Relaxed structures from a DFT study of interstitial Li in GaAs (F-43m)

They can include metastable forms, forms that only their symmetry keeps from distorting, and reference structures, such as a clean host or a free molecule. Many lattices were held, and may come from another functional. Learned potentials proposed many of the starting structures, and made any amorphous part.

A supercell with the defect (108 As, 108 Ga and 1 Li atoms, charge +1), relaxed in r2SCAN:
217
Lattice="0 0 -17.0037 17.0042 0 0 0 -17.0043 0" pbc="T T T"
Ga 14.113 -14.167 -17.002
Ga 11.325 -11.333 -17.002
Ga 14.167 -8.49 -17.002
Ga 5.679 -0.003 -17.002
As 1.441 -15.612 -15.561
As 7.089 -15.588 -15.586
As 12.742 -15.594 -15.579
As 9.916 -12.752 -15.586
As 4.262 -12.746 -15.579
As 15.561 -12.725 -15.559
As 1.424 -9.907 -15.579
As 7.086 -9.917 -15.586
As 12.746 -9.912 -15.592
As 4.253 -7.084 -15.586
As 9.918 -7.084 -15.587
As 15.586 -7.081 -15.586
As 1.417 -4.254 -15.586
As 7.086 -4.253 -15.587
As 12.751 -4.252 -15.586
As 4.258 -1.424 -15.593
As 9.917 -1.42 -15.586
As 15.58 -1.427 -15.579
Ga 5.68 -14.173 -14.167
Ga 11.325 -14.169 -14.166
Ga 2.839 -11.331 -14.166
Ga 8.501 -11.334 -14.167
Ga 5.67 -8.501 -14.169
Ga 11.33 -8.497 -14.166
Ga 17.002 -8.49 -14.166
Ga 2.837 -5.669 -14.167
Ga 8.502 -5.669 -14.168
Ga 14.167 -5.666 -14.167
Ga 0.001 -2.845 -14.167
Ga 5.674 -2.84 -14.167
Ga 11.334 -2.836 -14.169
Ga 8.504 -0.004 -14.167
Ga 14.166 -0.005 -14.165
Ga -0.001 -14.169 -14.113
Ga 14.128 -11.295 -14.128
Ga 2.874 -0.041 -14.131
As 9.918 -15.589 -12.75
As 7.087 -12.753 -12.751
As 4.253 -9.918 -12.751
As 9.918 -9.918 -12.752
As 1.418 -7.083 -12.75
As 7.085 -7.085 -12.752
As 12.751 -7.084 -12.752
As 4.252 -4.252 -12.752
As 9.918 -4.251 -12.752
As 15.586 -4.252 -12.75
As 7.086 -1.419 -12.752
As 12.751 -1.419 -12.751
As 4.258 -15.583 -12.747
As 15.58 -15.595 -12.742
As 12.746 -12.759 -12.746
As 1.425 -12.745 -12.741
As 15.592 -9.912 -12.746
As 1.412 -1.424 -12.746
Ga 2.838 -14.173 -11.325
Ga 8.503 -14.172 -11.333
Ga 14.168 -14.17 -11.325
Ga -0.001 -11.334 -11.325
Ga 5.671 -11.336 -11.334
Ga 11.33 -11.333 -11.33
Ga 2.836 -8.501 -11.334
Ga 8.501 -8.501 -11.334
Ga 14.165 -8.496 -11.33
Ga 0 -5.668 -11.333
Ga 5.67 -5.669 -11.334
Ga 11.334 -5.668 -11.334
Ga 2.838 -2.841 -11.33
Ga 8.503 -2.836 -11.334
Ga 14.169 -2.837 -11.334
Ga 0.002 -0.004 -11.325
Ga 5.674 -0.005 -11.331
Ga 11.335 -0.003 -11.334
As 1.418 -15.589 -9.916
As 7.087 -15.588 -9.918
As 12.751 -15.59 -9.918
As 4.254 -12.753 -9.918
As 9.918 -12.754 -9.918
As 15.586 -12.753 -9.916
As 1.418 -9.917 -9.918
As 7.086 -9.919 -9.919
As 12.752 -9.918 -9.918
As 4.252 -7.085 -9.919
As 9.918 -7.085 -9.918
As 15.587 -7.084 -9.918
As 1.417 -4.253 -9.918
As 7.085 -4.252 -9.918
As 12.752 -4.251 -9.918
As 4.252 -1.419 -9.918
As 9.919 -1.419 -9.918
As 15.586 -1.42 -9.917
Ga 0.001 -14.171 -8.502
Ga 5.672 -14.171 -8.503
Ga 11.334 -14.172 -8.502
Ga 2.838 -11.334 -8.503
Ga 8.503 -11.335 -8.502
Ga 14.168 -11.334 -8.501
Ga 0.001 -8.5 -8.502
Ga 5.67 -8.501 -8.502
Ga 11.335 -8.501 -8.501
Ga 2.837 -5.669 -8.502
Ga 8.502 -5.668 -8.501
Ga 14.168 -5.669 -8.502
Ga 0.001 -2.838 -8.501
Ga 5.67 -2.836 -8.501
Ga 11.335 -2.836 -8.501
Ga 2.837 -0.003 -8.502
Ga 8.503 -0.003 -8.501
Ga 14.168 -0.004 -8.502
As 4.254 -15.589 -7.088
As 9.918 -15.588 -7.086
As 15.587 -15.588 -7.089
As 1.418 -12.753 -7.089
As 7.087 -12.754 -7.087
As 12.751 -12.752 -7.087
As 4.253 -9.919 -7.086
As 9.919 -9.919 -7.085
As 15.586 -9.917 -7.087
As 1.417 -7.084 -7.086
As 7.085 -7.085 -7.085
As 12.752 -7.085 -7.085
As 4.252 -4.251 -7.085
As 9.919 -4.252 -7.085
As 15.587 -4.253 -7.086
As 1.418 -1.419 -7.087
As 7.085 -1.418 -7.085
As 12.752 -1.418 -7.085
Ga 2.838 -14.169 -5.68
Ga 8.502 -14.172 -5.67
Ga 14.168 -14.173 -5.679
Ga 0.003 -11.333 -5.68
Ga 5.675 -11.334 -5.674
Ga 11.335 -11.336 -5.67
Ga 2.839 -8.497 -5.673
Ga 8.503 -8.501 -5.669
Ga 14.17 -8.501 -5.67
Ga 0.001 -5.668 -5.67
Ga 5.67 -5.668 -5.669
Ga 11.335 -5.669 -5.669
Ga 2.836 -2.836 -5.67
Ga 8.502 -2.836 -5.669
Ga 14.168 -2.84 -5.673
Ga -0.001 -0.003 -5.679
Ga 5.67 -0.001 -5.669
Ga 11.332 -0.004 -5.672
As 1.425 -15.595 -4.263
As 7.087 -15.589 -4.253
As 12.747 -15.582 -4.257
As 4.258 -12.759 -4.258
As 9.917 -12.752 -4.254
As 15.579 -12.745 -4.263
As 1.412 -9.913 -4.258
As 7.086 -9.919 -4.252
As 12.751 -9.917 -4.254
As 4.252 -7.084 -4.252
As 9.918 -7.085 -4.252
As 15.586 -7.083 -4.254
As 1.418 -4.252 -4.254
As 7.085 -4.251 -4.252
As 12.752 -4.252 -4.252
As 4.253 -1.418 -4.253
As 9.918 -1.418 -4.251
As 15.593 -1.423 -4.257
Ga 0.001 -14.169 -2.892
Ga 2.875 -11.296 -2.874
Ga 14.131 -0.039 -2.873
Ga 5.679 -14.169 -2.836
Ga 11.325 -14.172 -2.837
Ga 8.503 -11.334 -2.837
Ga 14.166 -11.331 -2.839
Ga 0.002 -8.491 -2.838
Ga 5.674 -8.498 -2.838
Ga 11.334 -8.5 -2.835
Ga 2.837 -5.667 -2.836
Ga 8.502 -5.669 -2.836
Ga 14.168 -5.669 -2.837
Ga -0.001 -2.845 -2.837
Ga 5.67 -2.836 -2.835
Ga 11.331 -2.84 -2.837
Ga 2.839 -0.004 -2.838
Ga 8.501 -0.003 -2.836
As 4.262 -15.594 -1.424
As 9.916 -15.588 -1.418
As 15.561 -15.609 -1.442
As 7.088 -12.753 -1.418
As 1.441 -12.726 -1.443
As 12.742 -12.744 -1.425
As 4.257 -9.913 -1.412
As 9.917 -9.917 -1.419
As 15.579 -9.907 -1.426
As 1.417 -7.082 -1.418
As 7.086 -7.084 -1.417
As 12.75 -7.083 -1.419
As 4.253 -4.253 -1.418
As 9.918 -4.253 -1.417
As 15.586 -4.254 -1.418
As 1.425 -1.427 -1.425
As 7.086 -1.419 -1.418
As 12.747 -1.423 -1.412
Ga 2.889 -14.169 0
Ga 8.503 -14.171 0
Li 17.001 -14.165 -0.001
Ga -0.001 -11.278 0
Ga 5.678 -11.334 -0.001
Ga 2.836 -8.491 -0.002
Ga 8.502 -8.501 0
Ga 0 -5.668 0
Ga 5.67 -5.669 0
Ga 11.334 -5.668 0
Ga 2.836 -2.845 0.001
Ga 8.502 -2.838 0
Ga 14.168 -2.844 -0.001
Ga 0 -0.054 -0.002
Ga 11.326 -0.003 -0.001

A supercell with the defect (220 As, 220 Ga and 1 Li atoms, charge +1), relaxed in r2SCAN:
441
Lattice="8.5021 17.0043 -14.1698 -17.0042 -14.1703 -8.5019 -5.6681 22.6724 5.6679" pbc="T T T"
As -7.085 4.251 -21.254
Ga -8.502 5.668 -19.837
Ga -5.67 8.501 -19.839
Ga -8.502 11.336 -19.837
As -9.919 4.251 -18.421
As -7.085 7.084 -18.421
As -9.92 9.919 -18.421
As -4.252 9.918 -18.42
As -7.084 12.754 -18.421
As -9.919 15.587 -18.421
Ga -11.336 0 -17.002
Ga -8.502 2.834 -17.004
Ga -11.337 5.669 -17.003
Ga -5.669 5.667 -17.004
Ga -8.502 8.502 -17.004
Ga -2.843 8.5 -17.005
Ga -11.336 11.336 -17.003
Ga -5.67 11.336 -17.003
Ga -0.057 11.34 -17.002
Ga -8.502 14.17 -17.003
Ga -2.843 14.173 -17.001
Ga -11.334 17.003 -17.002
Ga -5.669 17.006 -17.003
Ga -8.502 19.838 -17.003
Ga -11.335 22.672 -17.004
As -12.753 -1.417 -15.587
As -9.919 1.417 -15.587
As -12.753 4.251 -15.586
As -7.086 4.251 -15.587
As -9.92 7.085 -15.588
As -4.252 7.083 -15.586
As -12.753 9.919 -15.587
As -7.085 9.918 -15.587
As -1.427 9.91 -15.577
As -9.919 12.753 -15.588
As -4.252 12.754 -15.586
As 1.392 12.782 -15.56
As -12.754 15.587 -15.588
As -7.084 15.587 -15.587
As -1.422 15.593 -15.592
As 4.259 15.598 -15.579
As -9.92 18.421 -15.587
As -4.251 18.421 -15.587
As -12.753 21.255 -15.586
As -7.085 21.255 -15.586
As -9.919 24.09 -15.587
Ga -11.336 -2.834 -14.169
Ga -8.502 0 -14.17
Ga -11.336 2.835 -14.169
Ga -5.668 2.834 -14.17
Ga -14.17 5.668 -14.169
Ga -8.503 5.668 -14.17
Ga -2.836 5.667 -14.169
Ga -11.336 8.502 -14.17
Ga -5.669 8.501 -14.169
Ga -0.005 8.498 -14.165
Ga -14.169 11.336 -14.169
Ga -8.502 11.336 -14.169
Ga -2.843 11.338 -14.167
Ga -11.335 14.17 -14.169
Ga -5.67 14.172 -14.168
Ga 5.673 14.175 -14.166
Ga -14.166 17.001 -14.166
Ga -8.502 17.004 -14.169
Ga -2.838 17.009 -14.166
Ga 2.831 17.014 -14.167
Ga -11.335 19.838 -14.169
Ga -5.669 19.839 -14.168
Ga -0.002 19.841 -14.168
Ga -14.168 22.673 -14.168
Ga -8.502 22.672 -14.17
Ga -2.834 22.672 -14.17
Ga -11.336 25.506 -14.17
Ga -5.669 25.505 -14.171
Ga -8.506 28.336 -14.172
Ga 2.834 11.338 -14.112
Ga -0.041 14.211 -14.129
As -12.754 -4.252 -12.753
As -9.919 -1.417 -12.753
As -12.753 1.417 -12.753
As -7.085 1.417 -12.752
As -9.918 4.251 -12.752
As -4.252 4.25 -12.753
As -12.753 7.085 -12.752
As -7.085 7.084 -12.753
As -1.419 7.082 -12.751
As -15.587 9.919 -12.753
As -9.919 9.919 -12.753
As -4.252 9.917 -12.751
As -12.753 12.754 -12.753
As -7.084 12.753 -12.754
As -15.587 15.587 -12.752
As -9.92 15.587 -12.754
As -4.251 15.587 -12.753
As 7.087 15.589 -12.752
As -12.753 18.421 -12.754
As -7.086 18.421 -12.753
As -1.417 18.421 -12.752
As 4.251 18.422 -12.752
As -15.586 21.256 -12.753
As -9.92 21.255 -12.753
As -4.251 21.255 -12.752
As 1.417 21.255 -12.754
As 7.085 21.255 -12.753
As -12.753 24.09 -12.754
As -7.085 24.09 -12.753
As -1.417 24.089 -12.753
As 4.25 24.089 -12.753
As -9.919 26.923 -12.752
As -4.251 26.923 -12.752
As 1.418 26.923 -12.754
As 1.409 9.909 -12.742
As -1.423 12.748 -12.747
As 4.261 12.763 -12.742
As 1.422 15.593 -12.747
As -7.089 29.752 -12.746
Ga -14.171 -8.503 -11.336
Ga -11.337 -5.669 -11.337
Ga -14.17 -2.834 -11.336
Ga -8.503 -2.834 -11.337
Ga -11.336 0.001 -11.336
Ga -5.667 0.001 -11.337
Ga -14.17 2.834 -11.335
Ga -8.502 2.834 -11.336
Ga -11.336 5.668 -11.335
Ga -5.669 5.668 -11.335
Ga -14.17 8.502 -11.336
Ga -8.503 8.502 -11.336
Ga -2.835 8.501 -11.334
Ga -11.336 11.336 -11.335
Ga -5.669 11.337 -11.334
Ga -0.002 11.338 -11.327
Ga -14.169 14.17 -11.335
Ga -8.502 14.171 -11.336
Ga -2.839 14.174 -11.331
Ga 2.832 14.173 -11.327
Ga -17.003 17.003 -11.334
Ga -11.336 17.004 -11.335
Ga -5.669 17.006 -11.334
Ga -0.003 17.009 -11.331
Ga 5.669 17.006 -11.335
Ga -14.169 19.838 -11.335
Ga -8.502 19.838 -11.336
Ga -2.835 19.84 -11.334
Ga 2.833 19.84 -11.334
Ga -11.336 22.672 -11.336
Ga -5.668 22.672 -11.336
Ga 0 22.672 -11.335
Ga 5.668 22.673 -11.336
Ga -8.502 25.506 -11.336
Ga -2.834 25.505 -11.336
Ga 2.834 25.505 -11.335
Ga -5.67 28.333 -11.337
Ga 0.002 28.332 -11.334
Ga -2.834 31.121 -11.338
Li -2.837 34.013 -11.336
As -15.587 -9.92 -9.918
As -12.754 -7.086 -9.92
As -15.587 -4.251 -9.919
As -9.921 -4.251 -9.92
As -12.753 -1.417 -9.92
As -7.086 -1.416 -9.92
As -15.588 1.417 -9.92
As -9.919 1.417 -9.919
As -4.251 1.418 -9.919
As -12.754 4.25 -9.919
As -7.085 4.25 -9.918
As -1.418 4.251 -9.919
As -15.588 7.084 -9.919
As -9.919 7.085 -9.918
As -4.252 7.084 -9.92
As 1.416 7.083 -9.918
As -12.753 9.919 -9.919
As -7.085 9.919 -9.919
As -1.419 9.917 -9.919
As -15.587 12.754 -9.919
As -9.919 12.754 -9.918
As -4.251 12.753 -9.919
As 1.417 12.753 -9.918
As -12.753 15.587 -9.918
As -7.086 15.587 -9.92
As -1.417 15.587 -9.919
As 4.252 15.589 -9.918
As -15.588 18.421 -9.919
As -9.92 18.421 -9.92
As -4.252 18.421 -9.919
As 1.418 18.421 -9.918
As -12.753 21.255 -9.919
As -7.086 21.255 -9.919
As -1.417 21.255 -9.918
As 4.251 21.255 -9.92
As -9.919 24.09 -9.92
As -4.251 24.09 -9.919
As 1.417 24.089 -9.919
As -7.086 26.923 -9.918
As -1.417 26.923 -9.918
As 4.252 26.923 -9.921
As -4.259 29.748 -9.91
As 1.421 29.752 -9.925
As -1.394 32.568 -9.894
As 4.252 32.591 -9.919
As 1.427 35.434 -9.91
Ga -17.004 -8.502 -8.502
Ga -14.171 -5.669 -8.503
Ga -17.004 -2.834 -8.501
Ga -11.337 -2.834 -8.503
Ga -14.17 0 -8.502
Ga -8.502 0.002 -8.503
Ga -17.004 2.834 -8.502
Ga -11.337 2.834 -8.502
Ga -5.667 2.836 -8.503
Ga -14.17 5.668 -8.502
Ga -8.502 5.669 -8.501
Ga -2.834 5.669 -8.501
Ga -17.004 8.502 -8.502
Ga -11.336 8.502 -8.502
Ga -5.668 8.503 -8.502
Ga 0.001 8.502 -8.501
Ga -14.17 11.336 -8.502
Ga -8.502 11.337 -8.502
Ga -2.834 11.337 -8.501
Ga 2.834 11.336 -8.5
Ga -17.004 14.17 -8.502
Ga -11.336 14.17 -8.502
Ga -5.669 14.171 -8.502
Ga -0.001 14.172 -8.5
Ga -14.17 17.004 -8.502
Ga -8.502 17.005 -8.502
Ga -2.835 17.005 -8.501
Ga 2.834 17.005 -8.5
Ga -11.336 19.838 -8.502
Ga -5.668 19.839 -8.502
Ga 0 19.839 -8.501
Ga -8.502 22.672 -8.502
Ga -2.834 22.672 -8.502
Ga 2.834 22.672 -8.501
Ga -5.668 25.506 -8.502
Ga 0.001 25.505 -8.501
Ga -2.832 28.332 -8.499
Ga 2.839 28.336 -8.499
Ga 0.039 31.135 -8.463
Ga 2.843 34.006 -8.499
As -12.753 -9.92 -7.084
As -15.587 -7.086 -7.084
As -9.924 -7.08 -7.09
As -18.421 -4.251 -7.085
As -12.754 -4.251 -7.087
As -15.587 -1.416 -7.085
As -9.921 -1.415 -7.088
As -18.421 1.417 -7.084
As -12.754 1.417 -7.086
As -7.085 1.418 -7.087
As -15.588 4.251 -7.086
As -9.92 4.25 -7.085
As -4.251 4.25 -7.084
As -18.422 7.085 -7.085
As -12.754 7.084 -7.085
As -7.085 7.085 -7.084
As -1.418 7.085 -7.086
As -15.587 9.919 -7.086
As -9.919 9.919 -7.085
As -4.251 9.919 -7.085
As 1.417 9.919 -7.085
As -18.422 12.753 -7.085
As -12.752 12.753 -7.084
As -7.084 12.753 -7.084
As -1.417 12.753 -7.086
As -15.588 15.587 -7.085
As -9.918 15.587 -7.084
As -4.251 15.586 -7.086
As 1.418 15.587 -7.085
As -12.754 18.421 -7.084
As -7.085 18.42 -7.086
As -1.417 18.421 -7.085
As -9.919 21.255 -7.085
As -4.252 21.255 -7.085
As 1.417 21.255 -7.085
As -7.085 24.09 -7.086
As -1.417 24.09 -7.085
As -4.252 26.923 -7.084
As 1.417 26.924 -7.085
As -1.422 29.752 -7.079
As 1.422 32.596 -7.081
Ga -11.345 -5.67 -5.67
Ga -14.171 -2.834 -5.668
Ga -8.506 -2.829 -5.673
Ga -17.004 0 -5.667
Ga -11.338 0.002 -5.668
Ga -5.666 0.01 -5.671
Ga -19.836 2.834 -5.668
Ga -14.171 2.834 -5.668
Ga -8.502 2.835 -5.668
Ga -2.832 2.836 -5.669
Ga -17.004 5.668 -5.668
Ga -11.336 5.668 -5.668
Ga -5.668 5.669 -5.667
Ga 0 5.669 -5.668
Ga -19.837 8.503 -5.669
Ga -14.171 8.502 -5.669
Ga -8.502 8.502 -5.668
Ga -2.834 8.502 -5.668
Ga 2.834 8.502 -5.668
Ga -17.005 11.335 -5.669
Ga -11.336 11.335 -5.669
Ga -5.668 11.336 -5.668
Ga 0 11.337 -5.667
Ga -14.172 14.168 -5.67
Ga -8.501 14.17 -5.669
Ga -2.834 14.171 -5.668
Ga 2.834 14.171 -5.667
Ga -11.336 17.004 -5.67
Ga -5.667 17.005 -5.669
Ga 0 17.005 -5.667
Ga -8.5 19.84 -5.67
Ga -2.833 19.839 -5.668
Ga -5.667 22.673 -5.669
Ga 0 22.672 -5.668
Ga -8.501 25.507 -5.669
Ga -2.833 25.506 -5.667
Ga -5.668 28.339 -5.666
Ga 0.004 28.336 -5.663
Ga -2.832 31.172 -5.659
Ga 0.003 34.006 -5.659
As -9.93 -4.241 -4.26
As -12.753 -1.415 -4.251
As -7.095 -1.405 -4.261
As -15.587 1.417 -4.251
As -9.921 1.418 -4.253
As -4.251 1.418 -4.251
As -18.422 4.251 -4.25
As -12.754 4.251 -4.252
As -7.086 4.25 -4.251
As -1.416 4.25 -4.25
As -21.255 7.086 -4.251
As -15.587 7.085 -4.251
As -9.919 7.085 -4.251
As -4.251 7.085 -4.25
As 1.417 7.084 -4.252
As -18.421 9.919 -4.25
As -12.752 9.919 -4.252
As -7.084 9.919 -4.251
As -1.417 9.919 -4.251
As -15.588 12.753 -4.251
As -9.918 12.752 -4.251
As -4.25 12.753 -4.25
As 1.417 12.753 -4.252
As -12.754 15.586 -4.253
As -7.083 15.586 -4.251
As -1.418 15.587 -4.252
As -9.919 18.421 -4.252
As -4.251 18.42 -4.252
As 1.417 18.421 -4.251
As -7.085 21.255 -4.251
As -1.418 21.255 -4.251
As -4.251 24.09 -4.252
As -1.417 26.923 -4.251
As -1.417 32.591 -4.25
Ga -5.669 -2.775 -2.834
Ga -8.505 0.01 -2.832
Ga -2.832 0.009 -2.836
Ga -11.338 2.836 -2.833
Ga -5.668 2.836 -2.834
Ga 0.001 2.835 -2.834
Ga -14.171 5.668 -2.834
Ga -8.502 5.668 -2.834
Ga -2.834 5.669 -2.834
Ga -17.005 8.502 -2.835
Ga -11.337 8.501 -2.834
Ga -5.668 8.502 -2.834
Ga 0 8.502 -2.834
Ga -19.839 11.335 -2.835
Ga -14.173 11.332 -2.838
Ga -8.502 11.335 -2.835
Ga -2.834 11.337 -2.834
Ga -17.008 14.167 -2.838
Ga -11.338 14.168 -2.843
Ga -5.666 14.17 -2.835
Ga 0 14.171 -2.834
Ga -14.172 17.002 -2.843
Ga -8.499 17.007 -2.844
Ga -2.833 17.005 -2.834
Ga -11.334 19.841 -2.844
Ga -5.663 19.841 -2.839
Ga 0.001 19.839 -2.834
Ga -8.498 22.677 -2.838
Ga -2.833 22.673 -2.834
Ga -5.667 25.507 -2.835
Ga 0.001 25.506 -2.833
Ga -2.833 28.34 -2.833
As -7.086 1.418 -1.418
As -1.415 1.417 -1.416
As -4.251 4.25 -1.417
As -9.92 4.25 -1.418
As -12.753 7.085 -1.417
As -7.086 7.085 -1.417
As -1.417 7.085 -1.416
As -15.587 9.919 -1.416
As -9.918 9.919 -1.419
As -4.251 9.919 -1.418
As -12.748 12.748 -1.422
As -7.083 12.752 -1.418
As -1.417 12.754 -1.416
As -9.91 15.578 -1.428
As -4.25 15.586 -1.418
As -12.763 18.431 -1.429
As -7.08 18.415 -1.422
As -1.418 18.421 -1.418
As -9.924 21.26 -1.422
As -4.251 21.255 -1.417
As -7.085 24.09 -1.417
As -1.417 24.09 -1.418
As -4.252 26.923 -1.418
As -1.418 29.757 -1.417
Ga -11.336 17.006 -0.058
Ga 0.001 0.001 0
Ga -2.834 2.835 0.001
Ga -5.668 5.668 0
Ga -8.502 8.501 0
Ga -2.834 8.502 0
Ga -11.338 11.328 -0.003
Ga -5.667 11.335 0
Ga -14.208 14.132 -0.038
Ga -8.497 14.167 -0.004
Ga -2.833 14.171 0.001
Ga -5.659 17.006 -0.002
Ga -2.832 19.839 -0.001
Ga -8.462 19.877 -0.039
Ga -5.663 22.677 -0.003
Ga -2.833 25.507 -0.001
As -9.911 12.743 1.407
As -4.25 12.752 1.416
As -12.778 15.566 1.392
As -7.075 15.579 1.408
As -9.895 18.448 1.391
As -4.25 18.421 1.418
As -7.08 21.26 1.422
As -4.25 24.09 1.418
Ga -2.833 11.336 2.835
Ga -5.659 14.168 2.836
Ga -8.447 17.006 2.834
Ga -5.66 19.84 2.832
